Relaxed structures from a DFT study of an adlayer of cod on Al-terminated θ-CuAl2(001)

They can include metastable forms and reference structures, such as a clean host or a free molecule. Learned potentials proposed many of the starting structures, and made any amorphous part.

A slab (Al80C32Cu30H48), relaxed in rev-vdW-DF2 with the first 60 atoms held:
190
Lattice="13.5152 0 0 0 13.5152 0 0 0 27.5" pbc="T T F"
Al 2.275 0.068 6
Al 5.474 0.428 6
Al 13.447 2.275 6
Al 3.131 2.635 6
Al 7.681 2.771 6
Al 10.88 3.131 6
Al 5.338 4.978 6
Al 8.537 5.338 6
Al 13.087 5.474 6
Al 2.771 5.834 6
Al 10.744 7.681 6
Al 0.428 8.041 6
Al 4.978 8.177 6
Al 8.177 8.537 6
Al 2.635 10.384 6
Al 5.834 10.744 6
Al 10.384 10.88 6
Al 0.068 11.24 6
Al 8.041 13.087 6
Al 11.24 13.447 6
Cu 0 0 7.218
Cu 9.461 1.352 7.218
Cu 5.406 2.703 7.218
Cu 1.352 4.055 7.218
Cu 10.812 5.406 7.218
Cu 6.758 6.758 7.218
Cu 2.703 8.109 7.218
Cu 12.164 9.461 7.218
Cu 8.109 10.812 7.218
Cu 4.055 12.164 7.218
Al 3.987 0.924 8.435
Al 7.186 1.284 8.435
Al 11.736 1.419 8.435
Al 1.419 1.779 8.435
Al 9.393 3.627 8.435
Al 12.591 3.987 8.435
Al 3.627 4.122 8.435
Al 6.826 4.482 8.435
Al 1.284 6.33 8.435
Al 4.482 6.69 8.435
Al 9.033 6.826 8.435
Al 12.232 7.186 8.435
Al 6.69 9.033 8.435
Al 9.889 9.393 8.435
Al 0.924 9.529 8.435
Al 4.122 9.889 8.435
Al 12.096 11.736 8.435
Al 1.779 12.096 8.435
Al 6.33 12.232 8.435
Al 9.529 12.591 8.435
Cu 0 0 9.653
Cu 9.461 1.352 9.653
Cu 5.406 2.703 9.653
Cu 1.352 4.055 9.653
Cu 10.812 5.406 9.653
Cu 6.758 6.758 9.653
Cu 2.703 8.109 9.653
Cu 12.164 9.461 9.653
Cu 8.109 10.812 9.653
Cu 4.055 12.164 9.653
Al 2.289 0.08 10.792
Al 5.517 0.407 10.79
Al 13.392 2.269 10.783
Al 3.121 2.606 10.774
Al 10.845 3.129 10.812
Al 5.333 4.969 10.797
Al 8.533 5.293 10.848
Al 2.763 5.822 10.8
Al 10.743 7.691 10.827
Al 0.422 7.991 10.849
Al 8.181 8.543 10.817
Al 2.646 10.378 10.811
Al 10.418 10.938 10.759
Al 8.062 13.081 10.82
Al 7.713 2.785 10.877
Al 13.09 5.483 10.894
Al 5.003 8.241 10.872
Al 5.83 10.727 10.892
Al 0.063 11.249 10.863
Al 11.277 13.466 10.899
Cu 9.5 1.344 12.146
Cu 5.435 2.692 12.095
Cu 1.334 4.044 12.114
Cu 10.802 5.376 12.121
Cu 6.785 6.764 12.107
Cu 2.714 8.087 12.112
Cu 12.196 9.487 12.142
Cu 8.075 10.814 12.125
Cu 4.097 12.16 12.131
Cu 0.004 13.513 12.106
Al 7.177 1.147 13.022
Al 12.557 3.699 12.993
Al 4.494 6.521 12.975
Al 9.115 6.956 13.033
Al 0.981 9.616 13.043
Al 9.673 12.494 12.995
Al 3.969 0.949 13.067
Al 1.465 1.749 13.072
Al 3.628 4.016 13.09
Al 6.853 4.48 13.108
Al 12.247 7.178 13.112
Al 9.939 9.492 13.108
Al 1.803 12.125 13.074
Al 6.333 12.228 13.213
Al 6.992 8.947 13.33
Al 3.833 9.996 13.315
Al 9.887 3.432 13.432
Al 1.745 6.16 13.371
Al 11.719 1.114 13.509
Al 12.269 11.692 13.454
C 7.475 4.144 15.025
C 12.919 6.746 14.992
C 6.016 8.883 15.127
C 4.524 9.376 15.129
C 8.967 3.781 15.203
H 12.302 5.844 15.183
C 0.886 6.339 15.184
H 5.953 7.78 15.18
H 3.908 8.456 15.201
H 6.859 3.253 15.272
C 12.02 0.321 15.384
C 12.358 12.332 15.4
H 0.565 4.22 15.504
H 5.976 5.639 15.502
H 8.435 10.497 15.489
H 3.608 12.153 15.472
H 0.478 1.223 15.618
H 9.495 4.677 15.585
H 8.942 1.649 15.658
H 7.642 6.199 15.685
H 1.434 7.176 15.666
H 11.356 8.057 15.723
H 12.956 8.809 15.673
H 13.414 12.182 15.702
H 7.661 12.685 15.691
H 5.559 13.401 15.683
H 11.025 0.44 15.849
H 2.186 4.768 15.923
C 6.977 5.333 15.868
C 12.43 7.866 15.919
C 6.932 11.89 15.912
C 5.647 12.327 15.907
C 1.116 5.048 15.991
C 13.012 1.211 16.14
H 12.654 2.258 16.132
C 9.251 2.598 16.142
H 11.538 10.436 16.093
H 10.393 11.777 16.096
C 7.627 10.607 16.242
C 4.308 11.741 16.228
H 10.343 2.522 16.291
C 6.882 9.28 16.334
C 4.076 10.236 16.323
C 11.444 11.513 16.32
H 2.984 10.105 16.432
H 7.66 8.504 16.456
H 8.173 10.786 17.191
H 3.983 12.217 17.176
H 6.293 9.242 17.268
H 4.504 9.851 17.265
H 7.482 2.531 17.4
C 6.833 5.123 17.395
C 12.614 7.596 17.436
C 8.571 2.647 17.534
C 0.748 5.063 17.496
C 13.276 0.782 17.61
H 6.219 4.219 17.558
H 0.318 13.345 17.602
H 0.173 7.655 17.675
C 12.79 5.132 17.797
H 6.247 5.969 17.792
C 12.066 6.26 17.82
C 11.693 11.684 17.842
H 1.162 4.145 17.947
H 12.286 4.18 18.002
H 1.278 5.906 17.972
H 10.991 6.196 18.024
H 12.115 8.406 17.995
H 12.766 11.497 18.03
H 0.413 1.535 18.084
H 8.919 1.775 18.111
C 8.126 5.027 18.157
C 8.875 3.92 18.255
C 11.998 0.629 18.372
H 11.146 10.883 18.368
C 11.284 13.01 18.428
H 8.466 5.939 18.661
H 11.583 1.533 18.834
H 9.81 3.961 18.826
H 10.318 13.033 18.945

A slab (Al80C32Cu30H48), relaxed in rev-vdW-DF2 with the first 60 atoms held:
190
Lattice="13.5152 0 0 0 13.5152 0 0 0 27.5" pbc="T T F"
Al 2.275 0.068 6
Al 5.474 0.428 6
Al 13.447 2.275 6
Al 3.131 2.635 6
Al 7.681 2.771 6
Al 10.88 3.131 6
Al 5.338 4.978 6
Al 8.537 5.338 6
Al 13.087 5.474 6
Al 2.771 5.834 6
Al 10.744 7.681 6
Al 0.428 8.041 6
Al 4.978 8.177 6
Al 8.177 8.537 6
Al 2.635 10.384 6
Al 5.834 10.744 6
Al 10.384 10.88 6
Al 0.068 11.24 6
Al 8.041 13.087 6
Al 11.24 13.447 6
Cu 0 0 7.218
Cu 9.461 1.352 7.218
Cu 5.406 2.703 7.218
Cu 1.352 4.055 7.218
Cu 10.812 5.406 7.218
Cu 6.758 6.758 7.218
Cu 2.703 8.109 7.218
Cu 12.164 9.461 7.218
Cu 8.109 10.812 7.218
Cu 4.055 12.164 7.218
Al 3.987 0.924 8.435
Al 7.186 1.284 8.435
Al 11.736 1.419 8.435
Al 1.419 1.779 8.435
Al 9.393 3.627 8.435
Al 12.591 3.987 8.435
Al 3.627 4.122 8.435
Al 6.826 4.482 8.435
Al 1.284 6.33 8.435
Al 4.482 6.69 8.435
Al 9.033 6.826 8.435
Al 12.232 7.186 8.435
Al 6.69 9.033 8.435
Al 9.889 9.393 8.435
Al 0.924 9.529 8.435
Al 4.122 9.889 8.435
Al 12.096 11.736 8.435
Al 1.779 12.096 8.435
Al 6.33 12.232 8.435
Al 9.529 12.591 8.435
Cu 0 0 9.653
Cu 9.461 1.352 9.653
Cu 5.406 2.703 9.653
Cu 1.352 4.055 9.653
Cu 10.812 5.406 9.653
Cu 6.758 6.758 9.653
Cu 2.703 8.109 9.653
Cu 12.164 9.461 9.653
Cu 8.109 10.812 9.653
Cu 4.055 12.164 9.653
Al 5.477 0.424 10.814
Al 13.447 2.282 10.809
Al 7.723 2.838 10.76
Al 5.316 4.99 10.799
Al 13.126 5.53 10.755
Al 10.754 7.665 10.821
Al 4.994 8.191 10.791
Al 8.209 8.515 10.775
Al 2.588 10.379 10.782
Al 5.834 10.717 10.795
Al 0.036 11.228 10.806
Al 8.043 13.099 10.828
Al 2.287 0.082 10.903
Al 3.122 2.596 10.881
Al 10.884 3.144 10.857
Al 8.584 5.365 10.899
Al 2.745 5.857 10.871
Al 0.462 8.064 10.904
Al 10.405 10.871 10.923
Al 11.232 13.4 10.87
Cu 5.395 2.691 12.116
Cu 1.399 4.079 12.144
Cu 10.816 5.4 12.095
Cu 6.807 6.75 12.123
Cu 2.706 8.121 12.109
Cu 8.129 10.795 12.112
Cu 4.059 12.151 12.125
Cu 13.51 13.476 12.113
Cu 9.505 1.389 12.15
Cu 12.166 9.425 12.161
Al 11.84 1.571 13.044
Al 6.952 4.404 12.969
Al 12.374 7.068 13.01
Al 9.782 9.095 13.018
Al 1.75 11.791 12.988
Al 7.233 1.299 13.063
Al 12.662 4.099 13.113
Al 3.716 4.257 13.062
Al 4.537 6.746 13.1
Al 6.723 9.008 13.117
Al 4.21 9.846 13.064
Al 6.388 12.255 13.053
Al 9.551 12.588 13.129
Al 1.363 1.784 13.152
Al 4.425 0.775 13.371
Al 9.604 3.604 13.439
Al 12.589 11.525 13.408
Al 1.479 6.283 13.457
Al 9 6.556 13.487
Al 0.881 9.204 13.522
C 2.029 1.311 15.023
C 10.198 12.246 15.035
H 1.428 0.391 15.195
C 3.528 0.96 15.171
C 11.69 11.876 15.18
H 9.581 11.362 15.3
C 9.539 4.298 15.378
C 9.168 5.791 15.382
C 1.61 6.932 15.396
C 1.216 8.42 15.398
H 3.542 12.309 15.438
H 12.228 12.773 15.549
H 8.724 0.239 15.559
H 4.038 1.829 15.631
H 0.521 2.765 15.609
H 2.685 6.826 15.643
H 3.159 9.396 15.582
H 10.397 0.795 15.651
H 10.593 4.198 15.7
H 11.639 9.749 15.661
H 8.143 5.912 15.788
H 11.16 6.535 15.796
H 2.187 3.293 15.87
H 7.617 3.423 15.896
H 0.225 8.502 15.878
C 9.74 13.447 15.881
C 1.514 2.418 15.96
H 9.897 7.758 15.965
C 3.835 13.217 16.003
H 0.933 4.993 16.106
C 2.196 9.342 16.134
H 1.799 10.376 16.146
C 11.995 10.696 16.115
H 4.931 13.143 16.141
H 9.008 2.384 16.23
H 13.225 6.257 16.18
C 10.129 6.694 16.172
H 13.091 10.598 16.206
C 8.659 3.427 16.275
C 0.784 6.058 16.349
H 2.062 13.009 17.238
C 3.148 13.138 17.39
C 9.683 13.261 17.418
H 0.756 1.129 17.521
C 1.349 2.059 17.457
H 10.305 10.672 17.482
C 11.401 10.783 17.544
H 3.123 7.989 17.555
C 2.524 8.913 17.589
H 9.086 12.356 17.629
C 10.125 6.529 17.714
H 9.114 0.593 17.835
C 8.621 3.877 17.762
H 8.046 4.816 17.831
H 0.735 2.848 17.924
C 1.096 6.229 17.859
H 3.508 12.228 17.898
H 2.185 6.105 17.995
H 3.156 9.691 18.049
H 9.086 6.672 18.061
H 10.71 7.363 18.138
H 11.779 9.924 18.122
C 11.018 13.186 18.105
C 3.418 0.837 18.219
C 2.639 1.927 18.219
C 10.674 5.231 18.242
C 11.761 12.075 18.204
H 8.068 3.12 18.344
C 9.999 4.074 18.311
H 0.623 5.391 18.4
C 1.281 8.696 18.393
H 11.396 0.601 18.545
C 0.634 7.524 18.474
H 11.709 5.249 18.601
H 10.509 3.19 18.711
H 12.73 12.126 18.715
H 4.351 0.852 18.793
H 2.956 2.801 18.798
H 0.84 9.576 18.875
H 13.205 7.488 19.028

A slab (Al80C32Cu30H48), relaxed in rev-vdW-DF2 with the first 60 atoms held:
190
Lattice="13.5152 0 0 0 13.5152 0 0 0 27.5" pbc="T T F"
Al 2.275 0.068 6
Al 5.474 0.428 6
Al 13.447 2.275 6
Al 3.131 2.635 6
Al 7.681 2.771 6
Al 10.88 3.131 6
Al 5.338 4.978 6
Al 8.537 5.338 6
Al 13.087 5.474 6
Al 2.771 5.834 6
Al 10.744 7.681 6
Al 0.428 8.041 6
Al 4.978 8.177 6
Al 8.177 8.537 6
Al 2.635 10.384 6
Al 5.834 10.744 6
Al 10.384 10.88 6
Al 0.068 11.24 6
Al 8.041 13.087 6
Al 11.24 13.447 6
Cu 0 0 7.218
Cu 9.461 1.352 7.218
Cu 5.406 2.703 7.218
Cu 1.352 4.055 7.218
Cu 10.812 5.406 7.218
Cu 6.758 6.758 7.218
Cu 2.703 8.109 7.218
Cu 12.164 9.461 7.218
Cu 8.109 10.812 7.218
Cu 4.055 12.164 7.218
Al 3.987 0.924 8.435
Al 7.186 1.284 8.435
Al 11.736 1.419 8.435
Al 1.419 1.779 8.435
Al 9.393 3.627 8.435
Al 12.591 3.987 8.435
Al 3.627 4.122 8.435
Al 6.826 4.482 8.435
Al 1.284 6.33 8.435
Al 4.482 6.69 8.435
Al 9.033 6.826 8.435
Al 12.232 7.186 8.435
Al 6.69 9.033 8.435
Al 9.889 9.393 8.435
Al 0.924 9.529 8.435
Al 4.122 9.889 8.435
Al 12.096 11.736 8.435
Al 1.779 12.096 8.435
Al 6.33 12.232 8.435
Al 9.529 12.591 8.435
Cu 0 0 9.653
Cu 9.461 1.352 9.653
Cu 5.406 2.703 9.653
Cu 1.352 4.055 9.653
Cu 10.812 5.406 9.653
Cu 6.758 6.758 9.653
Cu 2.703 8.109 9.653
Cu 12.164 9.461 9.653
Cu 8.109 10.812 9.653
Cu 4.055 12.164 9.653
Al 2.287 0.06 10.835
Al 5.549 0.384 10.774
Al 13.389 2.283 10.784
Al 3.127 2.622 10.807
Al 7.706 2.795 10.773
Al 13.091 5.515 10.789
Al 10.71 7.677 10.77
Al 0.421 8.073 10.802
Al 4.989 8.178 10.8
Al 8.19 8.508 10.768
Al 10.357 10.877 10.847
Al 11.215 13.429 10.775
Al 10.838 3.131 10.866
Al 5.329 4.983 10.885
Al 8.574 5.345 10.895
Al 2.828 5.816 10.878
Al 2.587 10.392 10.874
Al 5.851 10.742 10.859
Al 0.06 11.229 10.927
Al 8.077 13.038 10.943
Cu 5.382 2.703 12.094
Cu 1.361 4.05 12.118
Cu 10.819 5.389 12.105
Cu 6.809 6.701 12.136
Cu 2.688 8.107 12.114
Cu 12.114 9.497 12.132
Cu 8.118 10.775 12.119
Cu 13.504 13.506 12.109
Cu 9.451 1.348 12.157
Cu 4.082 12.123 12.151
Al 7.127 1.23 13.007
Al 1.462 1.724 13.045
Al 7.012 4.337 12.977
Al 1.114 6.335 13.007
Al 9.768 9.097 13.026
Al 4.274 9.796 13.043
Al 11.797 11.867 13.022
Al 4.022 0.877 13.089
Al 11.726 1.378 13.127
Al 12.589 3.893 13.05
Al 12.114 7.208 13.101
Al 6.785 8.941 13.128
Al 1.774 12.076 13.149
Al 4.557 6.817 13.187
Al 3.512 3.733 13.345
Al 9.621 3.56 13.433
Al 0.74 9.072 13.358
Al 6.312 12.087 13.383
Al 9.01 6.514 13.543
Al 9.264 12.624 13.515
C 4.121 6.107 15.04
C 1.337 11.387 15.028
C 3.729 4.613 15.159
C 0.951 9.896 15.179
H 0.429 11.989 15.232
H 3.211 6.703 15.255
C 6.931 12.101 15.342
C 9.675 4.197 15.38
C 9.227 5.67 15.41
C 8.439 12.408 15.379
H 1.61 4.912 15.528
H 4.575 4.05 15.608
H 10.751 4.13 15.639
H 1.803 9.339 15.621
H 12.347 10.176 15.557
H 9.319 10.425 15.641
H 6.757 11.048 15.644
H 6.191 6.093 15.713
H 11.116 6.717 15.732
H 3.411 11.382 15.686
H 8.209 5.709 15.836
H 5.394 7.665 15.843
H 2.606 12.951 15.83
H 8.574 13.408 15.833
H 2.166 3.272 15.851
H 12.922 8.538 15.864
H 5.011 12.948 15.924
H 6.365 0.559 16.033
H 9.14 2.188 16.012
C 2.448 4.337 15.972
C 5.236 6.578 15.988
C 13.19 9.606 15.993
C 2.454 11.862 15.969
H 7.801 3.34 16.058
C 10.129 6.604 16.232
C 9.283 11.4 16.172
H 10.328 11.758 16.224
C 6.074 13.022 16.219
C 8.883 3.233 16.275
H 9.685 7.618 16.252
C 2.484 4.623 17.493
C 4.985 6.315 17.496
C 13.231 9.872 17.518
H 7.817 10.573 17.546
C 2.212 11.581 17.475
H 2.298 10.495 17.644
C 8.769 11.126 17.612
H 5.067 5.231 17.681
H 11.045 5.25 17.66
C 10.398 6.142 17.689
C 6.149 12.735 17.742
C 9.111 3.382 17.801
H 3.347 4.085 17.923
H 1.584 4.166 17.936
C 2.529 6.078 17.877
C 3.645 6.819 17.926
H 0.581 9.328 17.939
C 13.279 11.323 17.91
H 5.936 11.66 17.892
C 0.875 12.073 17.929
H 10.198 3.325 17.985
H 12.332 9.41 17.96
H 3.023 12.059 18.049
H 1.572 6.547 18.131
H 5.795 6.798 18.067
H 9.49 10.463 18.12
H 10.963 6.934 18.208
H 3.571 7.875 18.209
H 12.327 11.787 18.19
H 0.799 13.128 18.215
H 5.329 13.284 18.234
H 8.668 2.501 18.294
C 8.539 4.628 18.418
C 9.123 5.835 18.409
C 8.581 12.394 18.385
C 7.447 13.111 18.406
H 7.45 0.546 18.95
H 7.563 4.527 18.905
H 8.603 6.678 18.88
H 9.461 12.796 18.899

A slab (Al80C32Cu30H48), relaxed in rev-vdW-DF2 with the first 60 atoms held:
190
Lattice="13.5152 0 0 0 13.5152 0 0 0 27.5" pbc="T T F"
Al 2.275 0.068 6
Al 5.474 0.428 6
Al 13.447 2.275 6
Al 3.131 2.635 6
Al 7.681 2.771 6
Al 10.88 3.131 6
Al 5.338 4.978 6
Al 8.537 5.338 6
Al 13.087 5.474 6
Al 2.771 5.834 6
Al 10.744 7.681 6
Al 0.428 8.041 6
Al 4.978 8.177 6
Al 8.177 8.537 6
Al 2.635 10.384 6
Al 5.834 10.744 6
Al 10.384 10.88 6
Al 0.068 11.24 6
Al 8.041 13.087 6
Al 11.24 13.447 6
Cu 0 0 7.218
Cu 9.461 1.352 7.218
Cu 5.406 2.703 7.218
Cu 1.352 4.055 7.218
Cu 10.812 5.406 7.218
Cu 6.758 6.758 7.218
Cu 2.703 8.109 7.218
Cu 12.164 9.461 7.218
Cu 8.109 10.812 7.218
Cu 4.055 12.164 7.218
Al 3.987 0.924 8.435
Al 7.186 1.284 8.435
Al 11.736 1.419 8.435
Al 1.419 1.779 8.435
Al 9.393 3.627 8.435
Al 12.591 3.987 8.435
Al 3.627 4.122 8.435
Al 6.826 4.482 8.435
Al 1.284 6.33 8.435
Al 4.482 6.69 8.435
Al 9.033 6.826 8.435
Al 12.232 7.186 8.435
Al 6.69 9.033 8.435
Al 9.889 9.393 8.435
Al 0.924 9.529 8.435
Al 4.122 9.889 8.435
Al 12.096 11.736 8.435
Al 1.779 12.096 8.435
Al 6.33 12.232 8.435
Al 9.529 12.591 8.435
Cu 0 0 9.653
Cu 9.461 1.352 9.653
Cu 5.406 2.703 9.653
Cu 1.352 4.055 9.653
Cu 10.812 5.406 9.653
Cu 6.758 6.758 9.653
Cu 2.703 8.109 9.653
Cu 12.164 9.461 9.653
Cu 8.109 10.812 9.653
Cu 4.055 12.164 9.653
Al 2.848 5.822 10.746
Al 2.276 0.038 10.819
Al 5.526 0.398 10.776
Al 3.129 2.591 10.807
Al 7.674 2.768 10.793
Al 8.514 5.311 10.793
Al 13.088 5.478 10.813
Al 10.726 7.682 10.797
Al 0.435 8.037 10.818
Al 4.979 8.162 10.842
Al 8.204 8.529 10.781
Al 5.847 10.751 10.847
Al 10.384 10.932 10.775
Al 11.229 13.483 10.814
Al 13.382 2.272 10.864
Al 10.859 3.114 10.938
Al 5.386 5 10.899
Al 2.599 10.38 10.879
Al 0.085 11.223 10.902
Al 8.056 13.069 10.922
Cu 5.4 2.761 12.126
Cu 1.339 3.994 12.102
Cu 10.776 5.376 12.124
Cu 6.77 6.754 12.098
Cu 2.733 8.081 12.145
Cu 12.169 9.448 12.126
Cu 8.126 10.829 12.102
Cu 4.082 12.134 12.135
Cu 13.482 13.506 12.114
Cu 9.439 1.349 12.172
Al 7.086 1.231 13.028
Al 1.581 1.675 13.03
Al 9.034 3.71 13.04
Al 3.622 4.3 12.971
Al 1.295 6.261 13.05
Al 11.799 11.761 12.99
Al 4.098 0.885 13.126
Al 12.592 3.992 13.132
Al 9.032 6.851 13.095
Al 12.252 7.114 13.051
Al 6.757 9.018 13.072
Al 9.868 9.351 13.075
Al 4.252 9.836 13.052
Al 1.788 12.118 13.146
Al 11.557 0.943 13.42
Al 4.613 6.924 13.44
Al 0.794 9.065 13.37
Al 6.285 12.096 13.396
Al 6.547 4.653 13.527
Al 9.229 12.632 13.526
C 12.346 3.321 15.036
C 1.342 11.425 15.012
C 11.983 1.828 15.196
C 0.941 9.939 15.182
H 0.434 12.035 15.2
H 11.46 3.915 15.337
C 5.971 5.269 15.4
C 4.979 6.452 15.394
C 6.884 12.045 15.352
C 8.396 12.336 15.385
H 12.884 1.267 15.525
H 0.974 3.35 15.457
H 12.33 10.257 15.469
H 9.243 10.333 15.59
H 6.694 10.994 15.649
H 0.16 4.898 15.705
H 3.995 6.074 15.729
H 1.77 9.391 15.676
H 3.395 11.391 15.727
H 9.92 2.073 15.829
H 6.954 5.63 15.771
H 2.631 12.986 15.787
H 4.533 3.726 15.903
C 0.043 3.805 15.851
H 6.272 8.14 15.881
H 12.869 8.631 15.877
H 8.534 13.317 15.873
H 6.213 3.192 16.004
C 13.15 9.699 15.964
C 2.445 11.908 15.964
H 4.99 12.928 15.971
H 6.369 0.507 16.071
H 10.569 0.451 16.076
C 9.227 11.296 16.146
C 10.822 1.523 16.162
C 5.543 4.046 16.229
H 4.56 8.404 16.233
H 10.282 11.629 16.202
C 5.363 7.643 16.278
C 6.058 12.974 16.251
C 13.503 3.517 17.373
H 0.101 2.431 17.527
C 13.137 10.046 17.473
H 7.751 10.464 17.508
C 2.153 11.7 17.474
C 8.718 10.989 17.582
C 11.044 1.796 17.67
H 2.21 10.622 17.697
H 0.859 4.002 17.844
C 5.542 4.226 17.768
H 6.584 6.717 17.814
C 5.636 7.278 17.763
C 13.199 11.514 17.804
C 6.149 12.67 17.769
H 12.212 9.625 17.9
H 5.906 11.601 17.912
C 0.81 12.239 17.854
H 11.96 1.261 17.981
C 12.225 3.999 17.981
H 0.457 9.509 17.957
H 12.246 12.009 18.022
C 11.121 3.244 18.067
H 6.54 4.595 18.065
H 9.425 10.293 18.063
H 2.954 12.19 18.052
H 0.748 13.305 18.099
H 10.21 1.321 18.212
H 5.433 3.228 18.225
H 12.179 5.05 18.287
C 4.467 5.129 18.311
H 5.786 8.212 18.332
H 5.352 13.238 18.279
C 4.524 6.469 18.351
C 8.572 12.242 18.388
C 7.465 12.998 18.425
H 10.2 3.697 18.45
H 3.57 4.636 18.701
H 3.669 7.02 18.76
H 9.468 12.6 18.908
H 7.503 0.425 18.982

A slab (Al80C40Cu30H60), relaxed in rev-vdW-DF2 with the first 60 atoms held:
210
Lattice="13.5152 0 0 0 13.5152 0 0 0 27.5" pbc="T T F"
Al 2.275 0.068 6
Al 5.474 0.428 6
Al 13.447 2.275 6
Al 3.131 2.635 6
Al 7.681 2.771 6
Al 10.88 3.131 6
Al 5.338 4.978 6
Al 8.537 5.338 6
Al 13.087 5.474 6
Al 2.771 5.834 6
Al 10.744 7.681 6
Al 0.428 8.041 6
Al 4.978 8.177 6
Al 8.177 8.537 6
Al 2.635 10.384 6
Al 5.834 10.744 6
Al 10.384 10.88 6
Al 0.068 11.24 6
Al 8.041 13.087 6
Al 11.24 13.447 6
Cu 0 0 7.218
Cu 9.461 1.352 7.218
Cu 5.406 2.703 7.218
Cu 1.352 4.055 7.218
Cu 10.812 5.406 7.218
Cu 6.758 6.758 7.218
Cu 2.703 8.109 7.218
Cu 12.164 9.461 7.218
Cu 8.109 10.812 7.218
Cu 4.055 12.164 7.218
Al 3.987 0.924 8.435
Al 7.186 1.284 8.435
Al 11.736 1.419 8.435
Al 1.419 1.779 8.435
Al 9.393 3.627 8.435
Al 12.591 3.987 8.435
Al 3.627 4.122 8.435
Al 6.826 4.482 8.435
Al 1.284 6.33 8.435
Al 4.482 6.69 8.435
Al 9.033 6.826 8.435
Al 12.232 7.186 8.435
Al 6.69 9.033 8.435
Al 9.889 9.393 8.435
Al 0.924 9.529 8.435
Al 4.122 9.889 8.435
Al 12.096 11.736 8.435
Al 1.779 12.096 8.435
Al 6.33 12.232 8.435
Al 9.529 12.591 8.435
Cu 0 0 9.653
Cu 9.461 1.352 9.653
Cu 5.406 2.703 9.653
Cu 1.352 4.055 9.653
Cu 10.812 5.406 9.653
Cu 6.758 6.758 9.653
Cu 2.703 8.109 9.653
Cu 12.164 9.461 9.653
Cu 8.109 10.812 9.653
Cu 4.055 12.164 9.653
Al 5.013 8.223 10.74
Al 5.475 0.405 10.824
Al 13.437 2.288 10.8
Al 7.706 2.795 10.834
Al 5.324 4.988 10.789
Al 13.123 5.531 10.75
Al 10.732 7.67 10.802
Al 8.174 8.543 10.836
Al 2.614 10.372 10.788
Al 0.055 11.229 10.793
Al 8.041 13.07 10.824
Al 2.3 0.075 10.899
Al 3.132 2.601 10.886
Al 10.865 3.143 10.858
Al 8.571 5.352 10.907
Al 2.757 5.856 10.866
Al 0.461 8.064 10.89
Al 5.885 10.757 10.886
Al 10.402 10.878 10.908
Al 11.227 13.407 10.866
Cu 1.408 4.1 12.14
Cu 10.815 5.41 12.093
Cu 6.812 6.792 12.139
Cu 2.696 8.102 12.094
Cu 12.191 9.431 12.146
Cu 8.135 10.802 12.131
Cu 4.098 12.115 12.146
Cu 0.003 13.476 12.107
Cu 9.472 1.38 12.163
Cu 5.402 2.633 12.158
Al 7.168 0.987 13.042
Al 11.827 1.564 13.03
Al 6.89 4.431 12.985
Al 12.383 7.072 13.005
Al 9.86 9.126 13.01
Al 4.3 9.741 12.971
Al 1.783 11.794 12.982
Al 1.366 1.804 13.112
Al 12.657 4.088 13.098
Al 3.751 4.287 13.058
Al 4.561 6.815 13.116
Al 9.565 12.582 13.164
Al 4.45 0.676 13.447
Al 9.579 3.613 13.405
Al 12.649 11.508 13.402
Al 1.515 6.284 13.483
Al 9.018 6.584 13.471
Al 7 8.939 13.469
Al 0.906 9.199 13.51
Al 6.295 11.835 13.576
C 1.965 1.382 14.998
C 10.346 12.351 15.052
H 1.301 0.512 15.19
C 3.428 0.929 15.191
C 11.81 11.885 15.18
C 9.465 4.297 15.347
C 9.128 5.797 15.356
C 1.6 6.945 15.424
C 1.196 8.43 15.396
C 6.934 9.535 15.427
H 9.7 11.523 15.407
H 3.228 12.287 15.437
H 10.719 0.917 15.531
H 0.563 2.959 15.514
C 6.302 10.939 15.459
H 12.411 12.745 15.537
H 9.018 0.473 15.568
H 3.98 1.749 15.69
H 10.509 4.163 15.693
H 8.093 5.922 15.731
H 2.667 6.846 15.708
H 3.125 9.407 15.667
H 7.994 9.618 15.734
H 11.569 9.786 15.718
H 5.224 10.844 15.698
H 2.256 3.36 15.825
H 7.503 3.481 15.807
H 11.11 6.524 15.848
H 5.275 8.174 15.805
H 0.185 8.502 15.836
C 10.025 0.112 15.85
C 1.514 2.542 15.902
H 9.848 7.752 15.983
C 3.575 13.162 16.025
H 0.921 5.015 16.145
H 13.188 6.256 16.124
H 1.741 10.404 16.126
C 12.028 10.705 16.135
H 8.846 2.39 16.158
C 8.535 3.444 16.212
C 10.068 6.685 16.188
H 6.866 7.533 16.233
C 2.133 9.37 16.164
H 13.11 10.504 16.206
H 8.042 11.922 16.25
H 4.643 12.99 16.222
H 6.641 12.974 16.179
C 6.247 8.449 16.266
C 0.741 6.08 16.355
C 6.957 11.941 16.426
H 1.734 13.109 17.187
C 10.053 0.023 17.398
H 0.588 1.341 17.437
C 1.266 2.212 17.394
C 2.821 13.136 17.379
H 10.382 10.911 17.54
C 2.364 8.977 17.648
C 11.483 10.899 17.573
C 8.472 3.875 17.705
C 10.004 6.504 17.726
H 2.976 8.061 17.676
C 5.962 8.81 17.745
H 9.383 12.719 17.704
H 9.601 0.95 17.787
H 0.712 3.056 17.838
H 7.908 4.82 17.774
H 5.174 9.579 17.762
C 0.963 6.286 17.877
C 6.708 11.732 17.942
H 3.076 12.192 17.891
H 8.951 6.642 18.031
C 11.401 13.35 18.039
H 2.046 6.184 18.076
H 2.954 9.771 18.134
H 5.625 11.577 18.1
C 3.175 0.797 18.232
C 2.506 1.959 18.206
H 10.569 7.333 18.184
H 5.548 7.919 18.246
H 11.776 10.02 18.171
C 12.01 12.163 18.175
H 7.896 3.117 18.262
C 9.839 4.047 18.291
C 10.528 5.197 18.255
H 11.892 0.732 18.431
H 0.475 5.449 18.404
C 0.446 7.58 18.444
C 1.078 8.76 18.381
C 7.169 9.31 18.471
C 7.502 10.606 18.545
H 6.964 12.671 18.461
H 11.553 5.202 18.643
H 10.328 3.154 18.697
H 12.991 12.12 18.662
H 4.08 0.717 18.843
H 2.88 2.796 18.805
H 0.603 9.641 18.826
H 12.989 7.537 18.948
H 7.834 8.566 18.923
H 8.427 10.88 19.064
